Relaxed crystal structures

W4Si3 (P4/nmm), relaxed in r2SCAN:
{"group": "P4/nmm", "origin": 2, "cell": {"a": 3.194, "c": 19.657}, "sites": [["W", "2c", 0.25, 0.25, 0.0345], ["W", "2c", 0.25, 0.25, 0.1809], ["W", "2c", 0.25, 0.25, 0.4604], ["W", "2c", 0.25, 0.25, 0.6205], ["Si", "2c", 0.25, 0.25, 0.3141], ["Si", "2c", 0.25, 0.25, 0.7545], ["Si", "2c", 0.25, 0.25, 0.8893]]}

W4Si3 (P6/mmm), relaxed in r2SCAN:
{"group": "P6/mmm", "cell": {"a": 4.798, "c": 4.892}, "sites": [["W", "2e", 0, 0, 0.2476], ["W", "2d", "1/3", "2/3", 0.5], ["Si", "3f", 0.5, 0, 0]]}

W4Si3 (P4/nmm), relaxed in r2SCAN:
{"group": "P4/nmm", "origin": 2, "cell": {"a": 3.181, "c": 98.809}, "sites": [["W", "2c", 0.25, 0.25, 0.008], ["W", "2c", 0.25, 0.25, 0.976], ["W", "2c", 0.25, 0.25, 0.04], ["W", "2c", 0.25, 0.25, 0.9441], ["W", "2c", 0.25, 0.25, 0.072], ["W", "2c", 0.25, 0.25, 0.9121], ["W", "2c", 0.25, 0.25, 0.104], ["W", "2c", 0.25, 0.25, 0.8802], ["W", "2c", 0.25, 0.25, 0.1356], ["W", "2c", 0.25, 0.25, 0.8479], ["Si", "2c", 0.25, 0.25, 0.1648], ["Si", "2c", 0.25, 0.25, 0.8215], ["W", "2c", 0.25, 0.25, 0.1917], ["Si", "2c", 0.25, 0.25, 0.7951], ["Si", "2c", 0.25, 0.25, 0.2187], ["W", "2c", 0.25, 0.25, 0.7689], ["W", "2c", 0.25, 0.25, 0.2484], ["Si", "2c", 0.25, 0.25, 0.7392], ["Si", "2c", 0.25, 0.25, 0.2746], ["W", "2c", 0.25, 0.25, 0.7122], ["Si", "2c", 0.25, 0.25, 0.3011], ["Si", "2c", 0.25, 0.25, 0.6851], ["W", "2c", 0.25, 0.25, 0.3273], ["W", "2c", 0.25, 0.25, 0.6554], ["Si", "2c", 0.25, 0.25, 0.357], ["Si", "2c", 0.25, 0.25, 0.6292], ["W", "2c", 0.25, 0.25, 0.384], ["Si", "2c", 0.25, 0.25, 0.6028], ["Si", "2c", 0.25, 0.25, 0.411], ["W", "2c", 0.25, 0.25, 0.5766], ["W", "2c", 0.25, 0.25, 0.4408], ["Si", "2c", 0.25, 0.25, 0.5469], ["Si", "2c", 0.25, 0.25, 0.4669], ["W", "2c", 0.25, 0.25, 0.5198], ["Si", "2c", 0.25, 0.25, 0.4933]]}

W4Si3 (I4/mcm), relaxed in r2SCAN:
{"group": "I4/mcm", "cell": {"a": 6.064, "c": 21.48}, "sites": [["W", "16l", 0.1701, 0.6701, 0.0807], ["W", "16l", 0.3435, 0.8435, 0.1952], ["Si", "4a", 0, 0, 0.25], ["Si", "8f", 0, 0, 0.1376], ["Si", "4c", 0, 0, 0], ["Si", "8h", 0.3685, 0.8685, 0]]}

W9Si5 (I4/mcm), relaxed in r2SCAN:
{"group": "I4/mcm", "cell": {"a": 6.048, "c": 22.126}, "sites": [["W", "16l", 0.1657, 0.6657, 0.0884], ["W", "16l", 0.3403, 0.8403, 0.1952], ["Si", "4a", 0, 0, 0.25], ["Si", "8f", 0, 0, 0.1377], ["W", "4c", 0, 0, 0], ["Si", "8h", 0.3655, 0.8655, 0]]}

W4Si3 (P4/nmm), relaxed in r2SCAN:
{"group": "P4/nmm", "origin": 2, "cell": {"a": 3.187, "c": 39.428}, "sites": [["W", "2c", 0.25, 0.25, 0.0214], ["Si", "2c", 0.25, 0.25, 0.9475], ["Si", "2c", 0.25, 0.25, 0.0878], ["W", "2c", 0.25, 0.25, 0.8797], ["W", "2c", 0.25, 0.25, 0.1608], ["W", "2c", 0.25, 0.25, 0.8], ["W", "2c", 0.25, 0.25, 0.2409], ["Si", "2c", 0.25, 0.25, 0.7273], ["Si", "2c", 0.25, 0.25, 0.3072], ["W", "2c", 0.25, 0.25, 0.6598], ["Si", "2c", 0.25, 0.25, 0.3732], ["Si", "2c", 0.25, 0.25, 0.5923], ["W", "2c", 0.25, 0.25, 0.4395], ["W", "2c", 0.25, 0.25, 0.5195]]}

W4Si3 (P4mm), relaxed in r2SCAN:
{"group": "P4mm", "cell": {"a": 3.182, "c": 19.748}, "sites": [["W", "1a", 0, 0, 0], ["Si", "1b", 0.5, 0.5, 0.066], ["Si", "1a", 0, 0, 0.1349], ["W", "1b", 0.5, 0.5, 0.1972], ["W", "1a", 0, 0, 0.2826], ["Si", "1b", 0.5, 0.5, 0.3457], ["Si", "1a", 0, 0, 0.4157], ["W", "1b", 0.5, 0.5, 0.4796], ["W", "1a", 0, 0, 0.5621], ["W", "1b", 0.5, 0.5, 0.6405], ["W", "1a", 0, 0, 0.7192], ["W", "1b", 0.5, 0.5, 0.8017], ["Si", "1a", 0, 0, 0.865], ["Si", "1b", 0.5, 0.5, 0.9339]]}

WSi (Pm-3m), relaxed in r2SCAN:
{"group": "Pm-3m", "cell": {"a": 3.037}, "sites": [["W", "1a", 0, 0, 0], ["Si", "1b", 0.5, 0.5, 0.5]]}
